Relaxed surfaces of WTi3Ge4Te2Sb2 (P4mm)

Miller indices refer to the conventional cell with roughly a = 5.2 Å, c = 8.3 Å. A slab's termination, or an adsorbate's site, needn't be the most stable one. Unless it was free, the lattice is the bulk crystal's, which may come from another functional.

A (001) slab (8 Ge, 4 Sb, 4 Te, 6 Ti and 2 W atoms), relaxed in r2SCAN with the first 8 atoms held:
24
Lattice="5.2829 0 0 0 5.2829 0 0 0 29.0171" pbc="T T F"
W 0 0 12.453
Ti 2.641 2.641 12.507
Sb 2.641 0 13.545
Sb 0 2.641 13.545
Te 0 0 15.472
Te 2.641 2.641 15.51
Ti 2.641 0 16.594
Ti 0 2.641 16.594
Te 0 0 7.241
Te 2.641 2.641 7.26
Ti 2.641 0 8.501
Ti 0 2.641 8.501
Ge 1.319 1.319 10.482
Ge 3.964 1.319 10.482
Ge 1.319 3.964 10.482
Ge 3.964 3.964 10.482
Ge 1.321 1.321 18.597
Ge 3.962 1.321 18.597
Ge 1.321 3.962 18.597
Ge 3.962 3.962 18.597
W 0 0 20.45
Ti 2.641 2.641 20.692
Sb 2.641 0 21.723
Sb 0 2.641 21.723
